Relaxed structures from a DFT study of interstitial H in a stack of amorphous Ta2O5 between TiN(001) electrodes with 5.2 more O per nm²

They can include metastable forms and reference structures, such as a clean host or a free molecule. Learned potentials proposed many of the starting structures, and made any amorphous part.

A periodic cell (HN65O112Ta40Ti65), relaxed in r2SCAN:
283
Lattice="10.79 0 0 0 10.79 0 -1.1909 1.031 29.9205" pbc="T T T"
Ti 9.657 1.359 0.047
Ti 10.454 7.922 0.024
Ti 7.135 2.92 0.093
Ti 0.612 3.794 0.106
Ti 6.36 7.158 0.097
Ti 1.34 10.444 0.117
N 2.62 4.222 0.229
N 7.569 0.882 0.309
N 0.975 1.736 0.301
N 5.07 2.536 0.27
N 9.234 3.352 0.311
N 6.778 5.02 0.295
N 0.105 5.894 0.265
N 4.233 6.741 0.269
N 8.412 7.523 0.255
N 1.8 8.394 0.304
N 5.948 9.226 0.29
N 10.075 10.026 0.311
N 3.42 0.102 0.397
Ti 5.512 0.488 0.398
N 5.511 0.489 2.338
N 9.667 1.316 2.335
N 7.162 2.97 2.312
N 0.537 3.814 2.301
Ti 2.621 4.22 2.325
N 4.677 4.643 2.307
Ti 6.758 5.052 2.325
N 8.831 5.461 2.327
Ti 0.117 5.889 2.319
N 2.187 6.295 2.321
Ti 4.238 6.704 2.31
N 6.336 7.118 2.3
Ti 8.426 7.523 2.342
N 10.489 7.949 2.315
Ti 1.796 8.364 2.349
N 3.851 8.787 2.346
N 8.003 9.61 2.326
N 1.349 10.442 2.325
Ti 7.637 0.902 2.392
Ti 0.954 1.737 2.366
N 3.019 2.156 2.385
Ti 5.058 2.604 2.374
Ti 9.237 3.409 2.351
Ti 5.917 9.158 2.384
Ti 10.08 10.018 2.351
Ti 3.387 10.866 2.401
Ti 5.515 0.484 4.429
N 2.608 4.224 4.433
N 0.107 5.879 4.44
Ti 6.348 7.119 4.443
N 7.588 0.902 4.488
Ti 9.654 1.32 4.47
N 0.941 1.733 4.462
Ti 3.024 2.16 4.526
N 5.098 2.569 4.477
Ti 7.167 2.985 4.47
N 9.242 3.393 4.465
Ti 0.527 3.815 4.454
Ti 4.678 4.644 4.459
N 6.755 5.051 4.474
Ti 8.83 5.464 4.456
Ti 2.181 6.287 4.492
N 4.266 6.706 4.45
N 8.407 7.535 4.454
Ti 10.474 7.944 4.483
N 1.771 8.367 4.474
Ti 3.857 8.775 4.495
N 5.929 9.194 4.467
Ti 7.997 9.612 4.466
N 10.069 10.033 4.468
Ti 1.356 10.446 4.465
N 3.433 10.859 4.491
Ti 0.9 1.707 6.548
Ti 2.627 4.23 6.535
Ti 1.768 8.386 6.541
N 5.521 0.492 6.595
Ti 7.598 0.908 6.589
N 9.647 1.325 6.628
N 3.028 2.144 6.633
Ti 5.149 2.581 6.583
N 7.175 2.985 6.647
Ti 9.21 3.407 6.585
N 0.523 3.803 6.582
N 4.694 4.628 6.612
Ti 6.759 5.061 6.617
N 8.813 5.467 6.591
Ti 0.067 5.867 6.554
N 2.186 6.291 6.608
Ti 4.312 6.678 6.566
N 6.339 7.117 6.601
Ti 8.373 7.515 6.564
N 10.47 7.957 6.606
N 3.854 8.771 6.607
Ti 5.945 9.207 6.554
N 7.997 9.62 6.614
Ti 10.053 10.049 6.575
N 1.352 10.442 6.618
Ti 3.444 10.854 6.582
N 0.958 1.723 8.613
Ti 3.032 2.164 8.624
N 9.255 3.423 8.633
N 2.614 4.202 8.591
N 0.078 5.868 8.602
N 4.275 6.67 8.647
N 5.917 9.199 8.6
N 3.445 10.88 8.634
N 7.592 0.917 8.709
N 5.117 2.554 8.686
N 6.748 5.066 8.739
Ti 2.203 6.171 8.707
N 8.389 7.527 8.655
Ti 10.381 7.951 8.7
N 1.742 8.355 8.663
Ti 3.953 8.745 8.702
N 10.048 10.066 8.662
Ti 0.511 3.805 8.773
Ti 7.213 3.008 8.919
Ti 1.319 10.542 8.899
Ti 5.514 0.499 8.976
Ti 9.671 1.322 8.985
Ti 4.643 4.59 9.048
Ti 6.324 7.116 9.042
Ti 7.971 9.64 8.954
Ti 8.852 5.504 9.135
H 1.79 8.332 9.69
O 3.626 8.82 10.511
O 0.633 3.74 10.566
O 2.16 6.167 10.623
O -0.268 7.971 10.555
O 7.528 3.153 10.731
O 7.762 9.522 10.743
O 1.608 10.447 10.662
O 5.252 11.027 10.712
O 10.013 1.498 10.793
O 4.258 4.291 10.796
O 6.179 7.448 10.792
O 9.008 5.818 10.9
O 3.202 1.715 11.203
Ta 3.447 10.458 11.397
Ta 0.204 2.581 12.021
Ta 9.87 7.224 12.085
Ta 6.693 8.78 12.188
Ta 3.924 3.078 12.337
Ta 2.203 5.688 12.367
O 5.745 2.756 12.484
Ta 7.545 3.465 12.589
O 9.564 3.488 12.724
O 1.961 3.7 12.674
O 4.763 9.499 12.653
O 0.387 6.039 12.842
O 8.175 7.752 12.828
O 2.908 7.264 13.008
O -0.084 8.748 12.97
O 0.796 1.127 13.123
O 6.949 5.125 13.2
O 2.561 10.04 13.166
O 7.071 10.354 13.232
O 4.069 4.973 13.319
O 5.634 7.561 13.615
Ta 0.635 10.156 13.945
O 3.806 2.025 14.043
O 7.756 2.228 14.009
Ta 3.775 8.592 14.116
O 9.531 10.742 14.124
Ta 5.564 5.776 14.456
Ta 7.861 11.257 14.702
O 1.716 8.515 14.911
O 5.629 3.964 15.339
O 4.184 6.892 15.432
O 4.256 9.766 15.534
O 6.014 1.041 15.723
Ta 4.574 2.434 15.671
O 7.03 6.313 15.779
O 9.725 7.928 15.766
O 7.236 9.663 15.773
O 0.544 10.486 15.848
O 3.096 3.525 16.188
O 0.983 5.812 16.207
Ta 0.831 7.645 16.442
O 8.885 1.055 16.496
Ta 7.977 8.047 16.482
O 0.576 2.708 16.595
Ta 0.092 1.038 17.125
Ta 5.378 10.296 17.057
O 5.735 8.379 17.222
O 4.172 1.335 17.34
Ta 1.762 4.298 17.294
O 2.526 8.012 17.31
O 7.62 3.306 17.46
O 5.299 5.438 17.499
Ta 4.135 7.006 17.529
Ta 7.102 5.118 17.698
O 8.398 6.535 17.844
O 2.885 5.581 18.017
O 8.526 8.977 17.992
O 0.109 7.781 18.241
O 6.735 11.142 18.217
O 1.556 11.26 18.198
Ta 8.072 1.643 18.302
O 4.107 10.074 18.616
O 2.489 2.962 18.749
O 9.869 1.203 18.766
O 0.445 4.395 18.752
Ta 3.116 1.087 19.138
O 4.542 7.52 19.262
Ta 9.344 7.761 19.37
O 7.005 5.115 19.516
O 7.98 2.403 20.056
O 7.394 7.945 20.151
O 4.656 1.292 20.34
Ta 1.188 3.614 20.297
Ta 3.642 8.838 20.321
O 9.202 6.262 20.448
O 2.522 10.412 20.64
O 1.875 1.828 20.749
O 9.648 9.049 20.788
O 2.381 4.813 20.959
O 7.076 10.619 21.132
O -0.467 3.42 21.222
Ta 7.212 6.278 21.168
O 2.724 7.487 21.152
O 5.335 5.976 21.384
O 4.825 9.274 21.632
Ta 8.494 3.065 21.791
Ta 8.081 9.219 21.843
Ta 5.622 0.863 21.968
O 7.918 4.759 22.213
Ta 3.567 5.911 22.168
O 6.68 2.294 22.322
Ta 2.056 11.517 22.438
O 7.454 7.58 22.625
O 3.974 1.435 22.917
O 3.981 4.332 23.141
O 0.4 11.046 23.07
O 1.816 5.946 23.23
O 9.139 2.145 23.309
O 1.797 2.427 23.325
O 8.781 10.095 23.328
O 4.213 7.279 23.392
O 2.834 9.962 23.44
O 5.821 10.405 23.541
Ta 4.44 9.123 23.778
Ta 3.335 2.951 24.351
Ta 9.684 11.474 24.401
Ta 1.384 5.897 24.976
O 0.458 7.622 25.016
O 5.158 3.049 25.278
O 2.439 4.248 25.348
O -0.257 5.044 25.458
O 0.283 1.361 25.567
O 4.6 8.747 25.622
O 3.009 1.462 25.678
O 8.342 1.221 25.762
O 7.863 4.263 25.872
O 9.565 9.988 25.869
O 5.491 5.926 25.979
O 2.654 6.868 26.031
O 1.329 9.833 26.318
Ta 6.08 4.179 26.366
O 9.213 7.208 26.425
Ta -0.069 8.566 26.534
Ta 9.159 5.421 26.735
Ta 4.335 7.191 26.75
Ta 1.672 11.672 26.825
Ta 8.793 11.195 27.417
O 1.887 2.519 28.047
O 5.843 3.735 28.134
O 3.695 5.866 28.141
O 7.634 6 28.07
O 0.793 7.624 28.054
O 7.081 10.709 28.116
O -0.072 11.461 28.143
O 8.552 2.19 28.203
O -0.634 4.832 28.192
O 5.048 8.155 28.204
O 9.364 9.252 28.162
O 2.721 10.545 28.198
Ti 1.853 3.066 29.721
Ti 7.614 6.393 29.78
Ti 1.005 7.406 29.817
Ti 2.686 9.929 29.835
Ti 3.478 5.662 29.875
Ti 6.783 10.662 29.918

A periodic cell (HN65O112Ta40Ti65), relaxed in r2SCAN:
283
Lattice="10.79 0 0 0 10.79 0 -1.1909 1.031 29.9205" pbc="T T T"
Ti 9.656 1.358 0.049
Ti 10.454 7.916 0.026
Ti 7.138 2.921 0.096
Ti 0.61 3.801 0.105
Ti 6.359 7.153 0.099
Ti 1.34 10.442 0.098
N 2.621 4.223 0.226
N 7.571 0.881 0.309
N 0.977 1.734 0.305
N 5.07 2.536 0.272
N 9.234 3.352 0.311
N 6.779 5.018 0.294
N 0.104 5.89 0.259
N 4.237 6.74 0.264
N 8.415 7.522 0.253
N 1.802 8.398 0.295
N 5.95 9.225 0.289
N 10.079 10.027 0.31
N 3.421 0.102 0.401
Ti 5.517 0.488 0.398
N 5.513 0.489 2.34
N 9.668 1.316 2.336
N 7.163 2.969 2.316
N 0.538 3.812 2.298
Ti 2.619 4.218 2.324
N 4.68 4.641 2.308
Ti 6.766 5.057 2.327
N 8.832 5.459 2.328
Ti 0.111 5.883 2.321
N 2.189 6.295 2.31
Ti 4.247 6.7 2.311
N 6.34 7.115 2.298
Ti 8.421 7.526 2.337
N 10.491 7.948 2.308
Ti 1.8 8.357 2.333
N 3.854 8.786 2.341
N 8.004 9.608 2.324
Ti 10.078 10.02 2.35
N 1.351 10.442 2.329
Ti 7.631 0.894 2.394
Ti 0.96 1.742 2.361
N 3.021 2.156 2.385
Ti 5.055 2.607 2.375
Ti 9.244 3.404 2.352
Ti 5.926 9.155 2.381
Ti 3.391 10.869 2.402
Ti 5.525 0.486 4.431
N 2.61 4.224 4.436
N 0.11 5.878 4.435
N 4.269 6.705 4.447
Ti 6.346 7.116 4.438
N 1.773 8.365 4.434
N 7.592 0.901 4.493
Ti 9.649 1.325 4.468
N 0.943 1.734 4.457
Ti 3.031 2.155 4.528
N 5.101 2.566 4.48
Ti 7.17 2.987 4.472
N 9.243 3.394 4.469
Ti 0.523 3.819 4.451
Ti 4.688 4.639 4.46
N 6.755 5.05 4.478
Ti 8.823 5.461 4.458
Ti 2.19 6.292 4.473
N 8.411 7.534 4.458
Ti 10.479 7.938 4.471
Ti 3.855 8.776 4.489
N 5.931 9.193 4.472
Ti 8.005 9.609 4.468
N 10.068 10.031 4.457
Ti 1.352 10.435 4.489
N 3.438 10.857 4.484
Ti 0.905 1.737 6.549
Ti 2.627 4.234 6.55
Ti 0.072 5.861 6.54
Ti 1.774 8.35 6.526
N 5.523 0.488 6.609
Ti 7.596 0.902 6.597
N 9.651 1.324 6.628
N 3.03 2.143 6.637
Ti 5.142 2.583 6.595
Ti 9.22 3.4 6.598
N 0.526 3.808 6.586
N 4.696 4.629 6.621
Ti 6.762 5.069 6.629
N 8.817 5.47 6.604
N 2.191 6.288 6.594
Ti 4.313 6.68 6.559
N 6.341 7.116 6.606
Ti 8.377 7.52 6.591
N 10.475 7.955 6.59
N 3.857 8.771 6.591
Ti 5.951 9.192 6.584
N 8.001 9.616 6.621
Ti 10.04 10.051 6.557
N 1.357 10.445 6.606
Ti 3.471 10.857 6.564
N 7.177 2.986 6.652
N 0.966 1.717 8.607
Ti 3.019 2.131 8.631
N 9.266 3.425 8.632
N 2.61 4.206 8.579
N 0.096 5.884 8.607
N 8.397 7.534 8.646
N 1.758 8.348 8.561
N 5.916 9.195 8.599
N 7.6 0.906 8.711
N 5.117 2.548 8.686
N 6.749 5.078 8.738
Ti 2.19 6.282 8.736
N 4.263 6.676 8.653
Ti -0.269 7.962 8.701
Ti 3.822 8.736 8.704
N 10.068 10.059 8.657
Ti 1.337 10.454 8.68
N 3.426 10.865 8.661
Ti 0.527 3.833 8.78
Ti 7.221 3.007 8.921
Ti 8.006 9.618 8.945
Ti 5.529 0.475 8.959
Ti 9.703 1.315 8.985
Ti 4.621 4.583 9.028
Ti 6.284 7.137 9.049
Ti 8.852 5.545 9.1
O 3.614 8.807 10.538
O 0.623 3.736 10.572
O 2.166 6.134 10.639
O -0.233 8.027 10.569
O 7.534 3.155 10.734
O 7.788 9.505 10.744
O 1.529 10.37 10.695
O 5.267 11.015 10.713
O 10.029 1.481 10.798
O 4.247 4.257 10.785
O 6.174 7.457 10.804
O 9.039 5.867 10.882
H 0.99 9.621 11.014
O 3.165 1.675 11.201
Ta 3.502 10.429 11.413
Ta 0.202 2.575 12.028
Ta 9.878 7.226 12.071
Ta 6.722 8.783 12.192
Ta 3.908 3.061 12.316
Ta 2.208 5.686 12.386
O 5.733 2.741 12.478
Ta 7.53 3.453 12.591
O 9.556 3.481 12.719
O 1.955 3.691 12.676
O 4.784 9.524 12.673
O 8.2 7.758 12.845
O 0.389 6.062 12.86
O -0.053 8.801 12.93
O 2.92 7.271 13.001
O 0.792 1.128 13.152
O 6.941 5.121 13.187
O 2.566 10.032 13.165
O 7.093 10.356 13.234
O 4.062 4.964 13.309
O 5.637 7.565 13.613
O 3.802 2.018 14.039
O 7.754 2.224 14.017
Ta 0.641 10.162 13.98
Ta 3.778 8.59 14.124
O 9.538 10.737 14.164
Ta 5.565 5.775 14.451
Ta 7.861 11.258 14.72
O 1.719 8.509 14.911
O 5.622 3.962 15.329
O 4.181 6.889 15.428
O 4.249 9.767 15.54
O 6.011 1.04 15.727
Ta 4.567 2.432 15.665
O 7.025 6.311 15.77
O 9.721 7.923 15.759
O 7.227 9.66 15.779
O 0.535 10.445 15.898
O 3.092 3.526 16.183
O 0.978 5.814 16.214
Ta 0.827 7.649 16.447
O 8.879 1.056 16.512
Ta 7.976 8.042 16.479
O 0.58 2.691 16.603
Ta 0.089 1.026 17.148
Ta 5.375 10.295 17.062
O 5.727 8.376 17.224
O 4.166 1.333 17.339
Ta 1.758 4.294 17.293
O 2.525 8.01 17.311
O 7.612 3.301 17.466
O 5.297 5.435 17.495
Ta 4.133 7.003 17.531
Ta 7.099 5.114 17.703
O 8.394 6.532 17.84
O 2.883 5.577 18.015
O 8.522 8.973 17.989
O 0.105 7.784 18.244
O 6.729 11.141 18.225
O 1.554 11.261 18.221
Ta 8.065 1.641 18.314
O 4.106 10.075 18.621
O 9.862 1.198 18.784
O 2.492 2.964 18.751
O 0.442 4.39 18.751
Ta 3.122 1.092 19.144
O 4.535 7.516 19.264
Ta 9.338 7.763 19.372
O 6.999 5.116 19.519
O 7.978 2.409 20.064
O 7.391 7.947 20.151
O 4.662 1.299 20.343
Ta 1.188 3.616 20.298
Ta 3.643 8.84 20.326
O 9.198 6.262 20.445
O 2.531 10.418 20.65
O 1.878 1.833 20.754
O 9.646 9.05 20.789
O 2.379 4.818 20.956
O 7.077 10.625 21.133
O -0.466 3.425 21.226
Ta 7.209 6.282 21.172
O 2.72 7.492 21.156
O 5.333 5.981 21.387
O 4.83 9.27 21.634
Ta 8.497 3.071 21.799
Ta 8.081 9.225 21.846
Ta 5.626 0.869 21.974
O 7.917 4.765 22.217
Ta 3.564 5.914 22.17
O 6.683 2.297 22.332
Ta 2.059 11.521 22.443
O 7.453 7.584 22.626
O 3.977 1.44 22.919
O 3.981 4.335 23.14
O 0.402 11.047 23.071
O 1.814 5.947 23.23
O 9.144 2.15 23.313
O 1.799 2.431 23.328
O 8.785 10.098 23.328
O 4.21 7.28 23.394
O 2.839 9.967 23.446
O 5.824 10.408 23.542
Ta 4.443 9.125 23.78
Ta 3.337 2.957 24.354
Ta 9.688 11.477 24.406
Ta 1.384 5.902 24.978
O 0.458 7.625 25.018
O 5.159 3.054 25.28
O 2.441 4.252 25.351
O -0.256 5.046 25.457
O 0.286 1.363 25.569
O 4.605 8.748 25.622
O 3.014 1.463 25.677
O 8.34 1.221 25.762
O 7.865 4.263 25.871
O 9.567 9.99 25.868
O 5.494 5.928 25.978
O 2.656 6.872 26.031
O 1.329 9.835 26.321
Ta 6.083 4.182 26.37
O 9.214 7.209 26.426
Ta -0.069 8.567 26.538
Ta 9.159 5.421 26.735
Ta 4.337 7.191 26.751
Ta 1.68 11.673 26.826
Ta 8.788 11.193 27.417
O 1.888 2.516 28.05
O 5.845 3.733 28.137
O 3.698 5.862 28.138
O 7.632 5.995 28.066
O 0.793 7.622 28.053
O 7.077 10.708 28.113
O -0.071 11.462 28.14
O 8.552 2.188 28.203
O -0.634 4.826 28.19
O 5.051 8.153 28.204
O 9.365 9.255 28.16
O 2.724 10.551 28.199
Ti 1.855 3.066 29.725
Ti 7.615 6.39 29.777
Ti 1.01 7.402 29.818
Ti 2.689 9.929 29.838
Ti 3.48 5.661 29.873
Ti 6.784 10.661 29.917

A periodic cell (HN65O112Ta40Ti65), relaxed in r2SCAN:
283
Lattice="10.79 0 0 0 10.79 0 -1.1909 1.031 29.9205" pbc="T T T"
Ti 9.656 1.36 0.042
Ti 10.452 7.919 0.023
Ti 7.136 2.923 0.091
Ti 0.611 3.8 0.102
Ti 6.36 7.156 0.094
Ti 1.342 10.447 0.115
N 2.62 4.224 0.222
N 7.57 0.885 0.32
N 0.974 1.738 0.299
N 5.071 2.538 0.27
N 9.232 3.353 0.313
N 6.778 5.02 0.293
N 0.104 5.894 0.258
N 4.235 6.742 0.26
N 8.413 7.525 0.252
N 1.802 8.398 0.288
N 5.949 9.228 0.288
N 10.072 10.031 0.308
N 3.423 0.105 0.39
Ti 5.512 0.491 0.4
N 5.513 0.492 2.342
N 9.667 1.319 2.342
N 7.163 2.972 2.32
N 0.536 3.815 2.297
Ti 2.624 4.223 2.32
N 4.679 4.644 2.303
Ti 6.76 5.056 2.329
N 8.831 5.461 2.327
Ti 0.115 5.884 2.316
N 2.187 6.297 2.305
Ti 4.241 6.705 2.305
N 6.339 7.12 2.296
Ti 8.424 7.534 2.339
N 10.49 7.951 2.304
Ti 1.794 8.358 2.33
N 3.854 8.788 2.335
N 8.002 9.611 2.33
Ti 10.076 10.026 2.347
N 1.349 10.445 2.314
Ti 7.634 0.897 2.409
Ti 0.954 1.746 2.36
N 3.021 2.159 2.381
Ti 5.058 2.607 2.372
Ti 9.237 3.404 2.35
Ti 5.925 9.159 2.378
Ti 3.391 10.871 2.397
Ti 5.508 0.487 4.436
N 2.607 4.228 4.43
N 0.11 5.884 4.431
N 4.267 6.707 4.441
Ti 6.346 7.119 4.438
N 1.773 8.37 4.434
N 7.591 0.903 4.513
Ti 9.665 1.325 4.487
N 0.945 1.735 4.457
Ti 3.023 2.155 4.522
N 5.098 2.569 4.481
Ti 7.171 2.991 4.483
N 9.245 3.397 4.47
Ti 0.523 3.821 4.451
Ti 4.683 4.638 4.453
N 6.755 5.054 4.471
Ti 8.829 5.47 4.456
Ti 2.185 6.295 4.469
N 8.411 7.536 4.455
Ti 10.477 7.946 4.469
Ti 3.856 8.782 4.48
N 5.929 9.196 4.471
Ti 8.001 9.605 4.474
N 10.071 10.034 4.466
Ti 1.36 10.441 4.45
N 3.432 10.86 4.479
Ti 0.907 1.712 6.545
Ti 2.627 4.245 6.538
Ti 0.082 5.877 6.534
Ti 4.301 6.679 6.549
Ti 1.772 8.375 6.522
N 5.522 0.491 6.61
Ti 7.602 0.899 6.562
N 9.651 1.326 6.65
N 3.026 2.146 6.627
Ti 5.147 2.587 6.601
Ti 9.218 3.415 6.603
N 0.527 3.812 6.584
N 4.692 4.633 6.606
Ti 6.753 5.074 6.59
N 8.819 5.477 6.59
N 2.188 6.296 6.591
N 6.339 7.119 6.6
Ti 8.381 7.526 6.572
N 10.477 7.96 6.591
N 3.854 8.771 6.585
Ti 5.943 9.194 6.582
N 8 9.621 6.635
Ti 10.066 10.049 6.575
N 1.359 10.444 6.589
Ti 3.442 10.849 6.552
N 7.178 2.988 6.668
N 0.974 1.718 8.617
Ti 2.993 2.149 8.611
N 9.268 3.453 8.632
N 2.61 4.215 8.575
N 0.105 5.891 8.609
N 4.254 6.673 8.648
N 1.761 8.35 8.571
N 5.909 9.183 8.595
N 3.436 10.866 8.632
N 5.099 2.565 8.683
Ti 2.185 6.285 8.741
N 8.39 7.536 8.654
Ti -0.251 7.975 8.717
Ti 3.832 8.714 8.719
N 10.083 10.055 8.658
N 7.592 0.902 8.837
Ti 0.526 3.863 8.778
N 6.742 5.078 8.756
Ti 9.817 1.318 8.932
Ti 7.21 3.136 8.899
Ti 7.995 9.506 8.942
Ti 1.376 10.426 8.923
Ti 5.416 0.458 8.952
Ti 6.275 7.113 9.049
Ti 4.588 4.578 9.058
Ti 8.871 5.562 9.126
H 7.6 0.915 9.869
O 3.648 8.817 10.532
O 0.651 3.735 10.566
O 2.164 6.153 10.635
O -0.298 7.989 10.569
O 7.529 3.121 10.727
O 7.757 9.508 10.733
O 1.617 10.438 10.689
O 5.251 11.016 10.701
O 10.028 1.493 10.774
O 4.23 4.286 10.809
O 6.168 7.442 10.803
O 9.012 5.824 10.9
O 3.207 1.696 11.23
Ta 3.444 10.441 11.425
Ta 0.208 2.567 12.014
Ta 9.871 7.222 12.094
Ta 6.687 8.769 12.2
Ta 3.919 3.065 12.353
Ta 2.207 5.679 12.379
O 5.745 2.754 12.483
Ta 7.547 3.458 12.586
O 9.566 3.474 12.713
O 1.962 3.692 12.687
O 4.77 9.499 12.682
O 0.392 6.032 12.845
O 8.173 7.751 12.834
O 2.915 7.254 13.023
O -0.082 8.738 12.993
O 0.794 1.117 13.126
O 6.954 5.117 13.205
O 2.563 10.03 13.19
O 7.082 10.354 13.222
O 4.077 4.964 13.337
O 5.64 7.552 13.624
O 7.756 2.222 14.007
Ta 0.638 10.15 13.958
O 3.813 2.017 14.059
Ta 3.777 8.579 14.137
O 9.533 10.74 14.134
Ta 5.571 5.764 14.464
Ta 7.862 11.251 14.706
O 1.723 8.506 14.93
O 5.64 3.957 15.353
O 4.194 6.886 15.446
O 4.257 9.758 15.552
O 6.019 1.033 15.733
Ta 4.582 2.429 15.687
O 7.037 6.306 15.79
O 9.73 7.919 15.779
O 7.242 9.652 15.769
O 0.544 10.476 15.86
O 3.105 3.525 16.196
O 0.987 5.808 16.219
O 8.887 1.051 16.502
Ta 0.834 7.64 16.457
Ta 7.981 8.041 16.492
O 0.584 2.702 16.596
Ta 0.093 1.035 17.13
Ta 5.382 10.288 17.07
O 5.745 8.374 17.234
Ta 1.766 4.292 17.3
O 2.532 8.004 17.327
O 4.176 1.332 17.351
O 7.625 3.301 17.469
O 5.305 5.429 17.512
Ta 4.14 6.996 17.541
Ta 7.109 5.113 17.709
O 8.404 6.532 17.857
O 2.89 5.573 18.029
O 8.529 8.975 18
O 6.74 11.136 18.225
O 1.558 11.255 18.202
Ta 8.075 1.638 18.311
O 0.113 7.781 18.257
O 4.108 10.07 18.623
O 9.874 1.208 18.773
O 2.489 2.956 18.755
O 0.443 4.389 18.754
Ta 3.115 1.084 19.145
O 4.551 7.516 19.271
Ta 9.345 7.761 19.382
O 7.011 5.111 19.527
O 7.979 2.398 20.064
O 7.392 7.944 20.158
O 4.655 1.294 20.345
Ta 1.183 3.609 20.301
Ta 3.64 8.832 20.323
O 9.203 6.265 20.462
O 2.526 10.41 20.646
O 1.866 1.822 20.751
O 9.642 9.053 20.797
O 2.378 4.807 20.959
O 2.718 7.48 21.148
O 7.068 10.622 21.134
O -0.471 3.423 21.227
Ta 7.21 6.279 21.177
O 5.332 5.974 21.389
O 4.823 9.26 21.636
Ta 8.49 3.069 21.797
Ta 8.072 9.221 21.847
Ta 5.62 0.87 21.974
O 7.916 4.762 22.223
Ta 3.563 5.907 22.168
O 6.675 2.3 22.329
Ta 2.051 11.514 22.441
O 7.445 7.583 22.632
O 3.969 1.435 22.918
O 3.977 4.33 23.141
O 0.394 11.041 23.069
O 1.809 5.942 23.227
O 9.136 2.146 23.31
O 1.791 2.426 23.324
O 8.773 10.097 23.331
O 4.203 7.275 23.394
O 2.831 9.96 23.442
O 5.815 10.406 23.54
Ta 4.436 9.12 23.776
Ta 3.328 2.951 24.351
Ta 9.681 11.474 24.402
Ta 1.38 5.898 24.974
O 0.454 7.622 25.014
O 5.153 3.048 25.279
O 2.433 4.247 25.348
O -0.261 5.045 25.455
O 0.282 1.361 25.564
O 4.602 8.746 25.619
O 3.006 1.461 25.676
O 8.341 1.224 25.763
O 7.859 4.263 25.868
O 9.561 9.989 25.867
O 5.489 5.924 25.974
O 2.653 6.868 26.026
O 1.323 9.834 26.317
Ta 6.077 4.178 26.365
O 9.208 7.209 26.421
Ta -0.073 8.564 26.533
Ta 9.153 5.421 26.732
Ta 4.335 7.19 26.746
Ta 1.67 11.672 26.823
Ta 8.793 11.194 27.416
O 1.886 2.521 28.043
O 0.789 7.62 28.047
O 5.844 3.732 28.135
O 3.697 5.863 28.137
O 7.631 5.998 28.068
O 7.078 10.713 28.114
O -0.076 11.466 28.138
O 8.546 2.194 28.201
O -0.64 4.83 28.188
O 5.05 8.153 28.2
O 9.362 9.255 28.158
O 2.723 10.547 28.192
Ti 1.853 3.067 29.717
Ti 7.612 6.394 29.778
Ti 1.007 7.407 29.812
Ti 2.687 9.932 29.83
Ti 3.48 5.663 29.872
Ti 6.784 10.665 29.914
